Relaxed structures: GaSb/Al0.5Ga0.5Sb on In0.1875Ga0.8125Sb(001)

Each layer is strained to the substrate's lattice, and an alloy is one quasirandom cell.

Bulk Al0.5Ga0.5Sb, strained in its (001) plane (Al0.5Ga0.5Sb), relaxed in r2SCAN+rVV10:
{"group": "C2", "cell": {"a": 12.374, "b": 12.374, "c": 12.188, "beta": 90.0}, "sites": [["Al", "4c", 0.125, 0.8745, 0.1258], ["Al", "4c", 0.1251, 0.3755, 0.1254], ["Al", "4c", 0.1255, 0.125, 0.3756], ["Al", "4c", 0.1255, 0.125, 0.8744], ["Ga", "4c", 0.1244, 0.625, 0.8743], ["Ga", "4c", 0.1245, 0.625, 0.3756], ["Ga", "4c", 0.125, 0.3755, 0.6243], ["Ga", "4c", 0.125, 0.8744, 0.6243], ["Sb", "2a", 0, 0.25, 0], ["Sb", "2a", 0, 0.7489, 0], ["Sb", "2b", 0, 0.2512, 0.5], ["Sb", "2b", 0, 0.7499, 0.5], ["Sb", "4c", 0.0005, 0.5006, 0.749], ["Sb", "4c", 0.0006, 0.9994, 0.749], ["Sb", "4c", 0.2488, 0.75, 0.7499], ["Sb", "4c", 0.2494, 0.4995, 0.4992], ["Sb", "4c", 0.2494, 0.5006, 0.9991], ["Sb", "4c", 0.2499, 0.75, 0.2518]]}

A superlattice of the two layers (12 Al, 36 Ga and 48 Sb atoms), relaxed in r2SCAN:
96
Lattice="8.7497 0 0 0 8.7497 0 0 0 36.4089" pbc="T T T"
Ga 8.748 4.377 0.748
Ga 4.377 8.748 0.749
Ga 8.748 8.748 0.748
Ga 4.377 4.377 0.752
Sb 6.563 0 2.262
Sb 2.187 4.378 2.26
Sb 6.563 4.375 2.264
Sb 2.187 8.747 2.258
Ga 2.187 2.187 3.769
Ga 6.563 2.187 3.772
Ga 2.187 6.562 3.773
Ga 6.563 6.562 3.773
Sb 0.001 2.187 5.284
Sb 4.374 2.187 5.284
Sb 0 6.563 5.286
Sb 4.375 6.562 5.285
Ga 0 0 6.797
Ga 4.375 0 6.797
Ga 0 4.375 6.797
Ga 4.375 4.375 6.797
Sb 2.187 0 8.308
Sb 6.562 0 8.308
Sb 2.187 4.375 8.308
Sb 6.562 4.375 8.308
Ga 2.187 2.187 9.819
Ga 6.562 2.187 9.819
Ga 2.187 6.562 9.819
Ga 6.562 6.562 9.819
Sb 0 2.187 11.329
Sb 4.375 2.187 11.329
Sb 0 6.562 11.33
Sb 4.375 6.563 11.329
Ga 0 0 12.84
Ga 4.375 0 12.839
Ga 0 4.375 12.839
Ga 4.375 4.375 12.837
Sb 2.19 4.374 14.349
Sb 6.56 4.374 14.347
Sb 2.188 0.001 14.352
Sb 6.562 0 14.351
Ga 2.189 2.19 15.864
Ga 6.561 2.19 15.86
Ga 2.189 6.56 15.859
Ga 6.561 6.56 15.859
Sb 4.377 2.188 17.378
Sb 8.747 2.194 17.373
Sb 0 6.555 17.368
Sb 4.375 6.562 17.373
Ga 4.377 4.378 18.888
Ga 8.747 4.378 18.887
Ga 4.378 8.747 18.889
Al 8.748 8.747 18.893
Sb 2.198 0 20.411
Sb 2.188 4.374 20.4
Sb 6.562 4.381 20.406
Sb 6.552 8.744 20.417
Al 2.192 2.191 21.935
Al 6.557 2.191 21.939
Al 2.192 6.558 21.932
Ga 6.556 6.557 21.93
Sb 0 2.187 23.463
Sb 4.374 2.197 23.474
Sb 4.384 6.553 23.462
Sb 8.739 6.563 23.451
Ga 4.38 4.381 24.992
Al 8.746 4.38 24.987
Al 4.379 8.746 24.994
Al 8.746 8.745 24.991
Sb 6.563 0 26.527
Sb 2.197 4.385 26.507
Sb 6.554 4.375 26.517
Sb 2.187 8.74 26.517
Al 2.191 2.192 28.036
Ga 6.557 2.192 28.038
Ga 2.192 6.557 28.036
Ga 6.558 6.558 28.036
Sb 0 6.553 29.544
Sb 4.384 2.188 29.564
Sb 8.74 2.198 29.554
Sb 4.375 6.562 29.554
Ga 4.38 4.379 31.072
Ga 8.745 4.38 31.07
Ga 4.38 8.746 31.073
Al 8.745 8.746 31.071
Sb 2.195 0 32.589
Sb 2.187 4.375 32.583
Sb 6.563 4.385 32.594
Sb 6.555 8.74 32.601
Al 2.19 2.189 34.116
Al 6.559 2.189 34.12
Al 2.19 6.561 34.114
Ga 6.559 6.56 34.119
Sb 0.001 2.188 35.643
Sb 4.374 2.191 35.649
Sb 4.382 6.559 35.642
Sb 8.743 6.562 35.637
